Relaxed structures from a DFT study of interstitial H near the interface of Si3N4 on Si(001)

They can include metastable forms and reference structures, such as a clean host or a free molecule. Learned potentials proposed many of the starting structures, and made any amorphous part.

A periodic cell (H37N144Si326, charge -1), relaxed in HSE06:
507
Lattice="11.5491 11.5491 0 -11.5491 11.5491 0 0.5542 0.4135 28.1478" pbc="T T T"
Si -4.985 8.946 0.04
Si 6.553 8.955 0.019
H -4.333 14.115 0
N -4.678 15.079 0.033
N 6.863 15.085 0.037
N -0.162 5.064 0.081
N -4.966 10.633 0.124
N 6.538 10.644 0.122
N -0.141 16.549 0.139
H 0.063 6.035 0.252
N 4.038 15.503 0.469
N -7.49 15.551 0.465
N -7.304 11.849 0.588
N 4.151 11.778 0.578
Si -1.828 11.996 0.814
Si 9.715 12.069 0.766
H 0.299 21.396 0.85
Si -1.818 19.759 0.864
Si -1.628 4.569 0.978
Si -1.83 8.471 0.966
Si -1.62 16.074 0.99
Si 2.507 3.538 1.156
Si 2.546 11.536 1.244
Si 2.48 15.037 1.151
Si -5.893 15.373 1.213
Si 5.64 15.359 1.214
Si -8.897 11.617 1.272
Si 2.805 19.306 1.332
Si 2.832 7.746 1.361
Si -5.838 11.432 1.421
Si 5.639 11.416 1.414
Si -6.343 7.846 1.558
Si 5.223 7.844 1.559
Si -1.595 2.389 2.229
Si -1.575 13.907 2.222
Si 9.71 10.099 2.313
Si 2.1 17.235 2.326
Si 2.127 5.697 2.365
Si -1.779 6.397 2.378
Si -1.835 17.86 2.434
Si -5.669 5.817 2.513
Si -1.908 10.2 2.491
Si -5.659 17.365 2.525
Si -9.367 9.694 2.559
Si 2.178 9.658 2.595
Si -5.531 13.49 2.59
Si 5.992 13.473 2.575
Si -9.241 13.429 2.729
Si 2.273 13.373 2.709
Si -5.815 9.688 2.934
Si 5.742 9.684 2.935
Si 0.179 6.063 3.711
Si -3.497 13.719 3.743
Si 8.034 13.721 3.731
Si 0.166 17.597 3.703
Si 0.106 21.43 3.734
Si 0.21 2.159 3.783
Si -3.678 6.055 3.775
Si 0.109 9.887 3.776
Si 0.208 13.704 3.796
Si -3.698 17.567 3.827
Si 3.971 5.782 3.898
Si 7.902 9.83 3.861
Si 3.949 17.333 3.876
Si -3.713 9.848 3.964
Si -7.372 13.506 4.082
Si 4.151 13.489 4.06
Si -7.699 9.749 4.213
Si 3.864 9.745 4.226
Si -3.624 4.085 5.124
Si 0.184 4.112 5.115
Si 0.188 15.663 5.12
Si 0.174 19.483 5.127
Si 0.168 0.218 5.173
Si -3.692 7.887 5.249
Si 0.171 7.932 5.151
Si 7.863 7.904 5.226
Si -3.649 11.821 5.234
Si 0.171 11.779 5.2
Si 7.922 11.79 5.181
Si -3.628 15.613 5.16
Si 3.96 7.71 5.324
Si -7.489 15.495 5.324
Si 4.046 15.491 5.298
Si 3.955 19.259 5.309
Si -7.535 11.678 5.496
Si 4.016 11.68 5.498
Si -1.721 4.063 6.519
Si -1.714 15.611 6.532
Si -1.733 19.415 6.543
Si 2.065 4.037 6.569
Si -5.62 7.842 6.6
Si -1.736 7.862 6.56
Si 2.029 7.852 6.616
Si 5.946 7.852 6.596
Si -1.734 11.733 6.608
Si 9.817 11.731 6.586
Si -5.528 15.58 6.595
Si 2.068 15.583 6.568
Si 6.017 15.588 6.561
Si 2.025 19.401 6.603
Si -5.532 11.739 6.692
Si 6.039 11.727 6.66
Si -9.535 11.754 6.677
Si 2.022 11.756 6.691
Si -1.737 2.149 7.911
Si -1.734 5.951 7.942
Si 9.811 9.773 7.944
Si -1.733 13.702 7.927
Si -1.732 17.509 7.938
Si 2.039 2.153 7.983
Si -5.58 5.937 7.962
Si 2.059 5.938 7.964
Si 5.979 5.947 7.965
Si -9.479 9.771 7.968
Si -5.575 9.757 7.977
Si -1.74 9.772 7.958
Si 2.072 9.772 7.979
Si 5.977 9.763 7.974
Si -5.576 13.692 7.998
Si 2.045 13.706 7.99
Si 5.988 13.69 7.964
Si 2.059 17.489 7.957
Si 0.136 2.151 9.345
Si 0.166 5.936 9.341
Si -3.661 5.951 9.314
Si 4.016 5.964 9.287
Si -3.664 9.742 9.344
Si 7.891 9.745 9.337
Si -7.531 9.776 9.304
Si 4.025 9.779 9.306
Si -7.547 13.701 9.302
Si -3.638 13.702 9.324
Si 4.019 13.7 9.288
Si 7.911 13.702 9.312
Si -3.654 17.506 9.318
Si 0.168 17.488 9.336
Si 4.01 17.509 9.287
Si 0.17 21.298 9.347
Si 0.171 9.748 9.355
Si 0.143 13.701 9.353
Si -7.535 11.732 10.599
Si -3.658 11.734 10.607
Si 0.17 11.726 10.63
Si 4.02 11.737 10.596
Si 7.893 11.737 10.601
Si 11.716 11.726 10.625
Si -3.668 4.067 10.714
Si 0.167 4.06 10.74
Si 4 4.074 10.681
Si -3.676 7.821 10.743
Si 7.876 7.827 10.743
Si 4.018 7.851 10.701
Si -3.667 15.621 10.718
Si 0.169 15.615 10.741
Si 4.004 15.618 10.676
Si 0.18 19.372 10.747
Si 4.015 19.398 10.7
Si 0.18 7.82 10.751
Si -5.601 11.772 11.924
Si 5.953 11.774 11.922
Si -1.75 11.673 11.968
Si 9.799 11.675 11.966
Si -9.448 11.754 11.958
Si 2.107 11.755 11.958
Si -5.634 15.636 12.045
Si 5.916 15.636 12.043
Si -1.751 4.072 12.09
Si 2.111 4.081 12.095
Si -5.631 7.83 12.102
Si -1.752 7.785 12.111
Si 2.121 7.832 12.123
Si 5.921 7.832 12.102
Si -1.749 15.624 12.091
Si 2.115 15.628 12.092
Si -1.749 19.338 12.11
Si 2.12 19.382 12.122
Si -5.571 9.871 13.279
Si 2.076 9.858 13.331
Si 5.979 9.873 13.278
Si -1.741 13.611 13.265
Si 9.809 13.61 13.268
Si -5.668 13.676 13.314
Si 5.885 13.677 13.314
Si 2.075 21.407 13.331
Si 2.147 2.104 13.352
Si -1.753 9.76 13.355
Si 9.798 9.763 13.357
Si 2.148 13.653 13.352
Si -1.746 5.916 13.595
Si 2.139 5.93 13.602
Si 5.882 5.914 13.562
Si -1.746 17.47 13.594
Si 2.142 17.479 13.599
Si 5.882 17.463 13.562
Si -3.694 13.57 14.525
Si 7.857 13.574 14.53
Si 0.181 2.026 14.594
Si -7.503 10.022 14.571
Si 4.048 10.021 14.571
Si 0.18 13.573 14.59
Si -3.685 9.74 14.679
Si 7.864 9.742 14.679
Si 0.158 9.778 14.712
Si 0.162 21.331 14.715
Si -7.525 13.739 14.792
Si 4.028 13.741 14.791
Si -3.736 5.844 14.922
Si -3.736 17.394 14.922
Si 0.212 5.921 14.989
Si 0.215 17.473 14.985
Si 4.024 5.921 15.114
Si 4.024 17.473 15.114
Si -3.701 11.723 15.922
Si 7.85 11.725 15.923
Si -7.437 8.222 15.974
Si 4.113 8.219 15.971
Si 0.094 11.726 16.016
Si 11.649 11.729 16.021
Si 0.173 3.786 16.105
Si -3.776 7.868 16.146
Si 7.773 7.87 16.146
Si -7.539 11.827 16.129
Si 4.014 11.828 16.127
Si -3.687 15.285 16.078
Si 0.171 15.337 16.096
Si 7.868 15.288 16.085
Si 0.284 7.978 16.244
Si 0.293 19.53 16.243
Si -7.557 15.348 16.576
Si 3.999 15.353 16.574
H -1.934 9.806 17.125
H 9.628 9.811 17.105
Si -1.749 3.15 17.29
Si -1.808 8.317 17.309
Si -1.863 12.226 17.279
Si 9.691 12.231 17.275
Si -1.752 14.695 17.278
Si -1.802 19.87 17.296
Si 2.348 8.677 17.392
Si -5.521 11.699 17.386
Si 6.031 11.702 17.388
Si -9.557 11.788 17.411
Si 1.99 11.785 17.394
Si 2.354 20.237 17.403
Si -5.645 8.527 17.458
Si 5.901 8.528 17.459
Si -5.382 14.755 17.646
Si 1.809 3.298 17.746
Si 6.173 14.761 17.653
Si 1.812 14.855 17.73
N -5.465 10.128 18.165
N 6.085 10.13 18.166
N 2.105 10.243 18.249
N -9.438 10.251 18.269
N 1.633 1.633 18.496
N 2.765 7.424 18.536
N -5.271 13.094 18.458
N 6.284 13.098 18.46
N 1.628 13.187 18.472
N 2.773 18.982 18.541
N -5.9 7.372 18.729
N 5.64 7.371 18.728
H -5.17 6.672 18.805
H 6.379 6.683 18.821
N -1.736 3.983 18.883
H 0.036 7.185 18.881
H -4.735 10.09 18.884
H 6.827 10.092 18.874
N -1.742 15.533 18.865
N -4.902 15.872 18.94
N 6.659 15.876 18.95
N 1.342 16.068 18.936
H 0.044 18.74 18.879
N 1.334 4.51 18.952
N 4.014 5.089 19.433
Si 4.169 6.824 19.402
N -0.413 9.881 19.435
Si -1.613 11.147 19.396
Si 9.942 11.155 19.386
N 4.024 16.643 19.427
Si 4.178 18.378 19.405
N -0.407 21.438 19.437
Si 1.355 7.327 19.531
Si 1.361 18.881 19.533
Si -1.723 8.709 19.621
Si -1.722 20.268 19.601
Si -3.315 4.057 19.681
Si -3.322 15.607 19.665
Si -0.214 4.229 19.779
Si 1.249 10.146 19.785
Si -0.215 15.789 19.751
Si 1.251 21.7 19.806
Si 0.79 12.912 20.041
Si 0.795 1.355 20.07
N -2.788 10.07 20.124
N 8.754 10.08 20.088
N -0.868 12.412 20.213
N 10.682 12.418 20.207
Si -5.136 13.237 20.22
Si 6.422 13.241 20.222
Si -6.18 15.84 20.185
Si 5.375 15.849 20.191
Si 2.469 4.887 20.268
Si 2.478 16.441 20.258
H -1.485 13.188 20.422
H 10.065 13.19 20.427
N 1.638 8.726 20.536
N 1.642 20.275 20.543
N -3.729 14.172 20.615
N 7.833 14.167 20.623
N 0.51 14.469 20.649
N 0.519 2.914 20.679
N -6.451 14.246 20.702
N 5.112 14.255 20.703
N 1.742 6.329 20.812
N -9.953 11.525 20.846
N 1.603 11.533 20.797
N 1.751 17.879 20.809
H -7.582 10.265 20.936
H 4.009 10.258 20.879
N -2.25 7.756 20.99
H 6.126 8.681 21.031
N -2.258 19.317 20.962
N -3.144 5.039 21.094
H -5.425 8.664 21.07
N -3.15 16.598 21.069
N 4.151 7.165 21.172
N 4.161 18.717 21.176
N -0.592 5.047 21.288
N -0.597 16.61 21.254
Si 2.576 7.72 21.524
N -5.561 12.109 21.507
N 5.998 12.12 21.509
Si 2.585 19.268 21.526
H -5.017 5.782 21.606
Si -3.194 9.217 21.604
Si 8.354 9.236 21.574
H -5.02 17.324 21.594
Si -1.944 6.145 21.695
N -4.92 9.235 21.743
N 6.629 9.242 21.714
N -5.768 16.647 21.653
N 5.785 16.654 21.662
Si -1.95 17.707 21.67
N 3.091 4.368 21.813
N 3.101 15.922 21.803
N -7.567 10.409 21.945
N 3.997 10.407 21.887
Si -0.295 15.035 22.036
Si -3.239 15.145 21.987
Si 8.321 15.127 22.003
Si -0.288 3.467 22.068
Si 4.285 5.698 22.197
Si 2.659 11.48 22.227
Si -6.663 13.338 22.162
Si 4.893 13.346 22.162
Si 4.288 17.251 22.21
Si -5.848 10.58 22.313
Si 5.709 10.582 22.296
Si -8.913 11.471 22.308
N -1.753 2.752 22.391
N -8.373 13.12 22.393
N 3.177 13.128 22.355
N -1.76 14.32 22.364
H 0.049 20.258 22.421
H 0.044 8.746 22.482
Si 2.509 3.104 22.849
H -0.519 11.578 22.812
Si 2.511 14.659 22.829
N -0.245 7.954 23.041
H 11.148 11.381 23.006
N -0.251 19.481 22.995
N 2.404 8.085 23.107
N 2.415 19.629 23.107
N 0.832 3.017 23.242
N -2.572 9.543 23.228
N 8.98 9.569 23.183
N 0.828 14.591 23.206
N -2.265 6.419 23.424
N -2.279 17.977 23.388
N -3.538 15.365 23.695
N 8.016 15.352 23.711
Si -1.73 8.085 23.828
N 2.092 10.85 23.797
N -0.654 11.531 23.819
N -6.084 13.593 23.81
N 5.445 13.578 23.819
Si -1.737 19.652 23.79
N 4.219 5.957 23.895
Si 1.104 7.427 23.931
N -9.466 10.834 23.896
N -3.313 12.495 23.859
N 8.237 12.486 23.881
Si -2.431 13.969 23.895
Si 9.119 13.953 23.92
N 4.222 17.492 23.914
Si 1.094 18.967 23.904
N -5.489 10.827 24.019
N 6.06 10.82 24.003
N 10.917 11.438 23.994
N 1.364 5.786 24.087
N 1.369 17.325 24.071
H 4.421 7.94 24.241
Si -2.313 11.082 24.182
Si 9.225 11.056 24.218
Si 2.66 9.26 24.305
H 4.426 19.474 24.311
Si 2.645 20.775 24.341
N 3.091 3.532 24.384
Si -4.945 12.434 24.449
N 3.086 15.072 24.369
Si -3.151 5.321 24.488
H 0.612 5.257 24.518
Si 6.595 12.425 24.451
H 0.612 16.818 24.517
Si -3.152 16.89 24.467
Si 2.837 5.213 24.737
N -7.264 8.836 24.735
N 4.29 8.844 24.681
Si 2.827 16.746 24.748
Si 0.803 11.553 24.778
Si 0.449 14.307 24.836
Si 0.453 2.704 24.869
N -4.505 6.286 24.895
N -4.502 17.861 24.878
Si 5.493 5.675 25.003
Si 5.491 17.184 25.021
Si 0.801 22.986 24.994
N -1.256 2.511 25.084
N -1.258 14.084 25.057
Si 4.467 14.338 25.072
Si -7.044 14.376 25.055
N 1.396 8.444 25.312
Si -6.002 9.788 25.31
Si 5.557 9.771 25.293
N 1.373 19.959 25.287
N -1.451 8.404 25.548
N 1.296 13.044 25.538
N -1.492 19.976 25.473
N 1.28 1.453 25.635
N -6.302 15.728 25.777
N 5.229 15.686 25.791
N 0.421 4.076 25.904
N -2.733 10.833 25.855
N 8.779 10.831 25.879
N 0.409 15.645 25.897
N -2.421 4.887 26.017
N -2.429 16.451 26
N 0.349 10.722 26.149
N -4.94 12.569 26.189
N 6.566 12.558 26.189
Si -1.234 15.293 26.242
Si -1.223 3.729 26.257
N -4.569 8.841 26.29
N 6.959 8.847 26.275
Si 0.111 9.048 26.254
Si 8.821 9.21 26.344
N -7.566 13.338 26.312
N 3.923 13.279 26.319
Si -4.784 7.072 26.445
Si 6.769 7.085 26.434
Si -2.731 9.223 26.355
Si 0.116 20.4 26.369
N 0.429 22.12 26.426
N 2.82 5.384 26.468
N 5.184 6.554 26.54
N -6.783 10.618 26.547
N 4.742 10.58 26.523
N 2.808 16.879 26.487
N 5.19 18.064 26.562
Si 2.308 13.276 26.949
H 4.022 10.043 26.983
H -7.526 10.104 27
Si -3.525 11.935 27.034
Si 7.992 11.944 27.041
Si -6.474 12.223 27.012
Si 5.036 12.18 27.005
Si -9.164 13.385 26.952
Si 4.447 5.098 27.058
Si 4.432 16.611 27.07
Si 1.423 4.632 27.152
Si 1.406 16.129 27.181
H -1.266 3.274 27.649
H -1.313 14.79 27.612
Si -2.967 5.085 27.683
N -3.763 6.584 27.69
Si -2.96 16.636 27.675
N -3.786 18.119 27.691
Si 0.452 11.078 27.829
N 2.104 3.281 27.946
N -2.496 12.866 27.912
N 9.004 12.913 27.894
N -0.084 19.789 27.897
N 8.808 8.978 28.048
N 0.052 9.253 28.021
N 2.033 11.893 28.005
N -9.363 12.085 28.033
N 2.064 14.737 27.95
H 3.014 19.904 28.044
Si 0.627 22.873 27.989
H -3.166 7.316 28.064
H 2.995 8.332 28.08
N -2.703 8.989 28.061
H 7.761 14.531 28.13
H 0.359 17.994 28.133
H -3.2 18.861 28.065
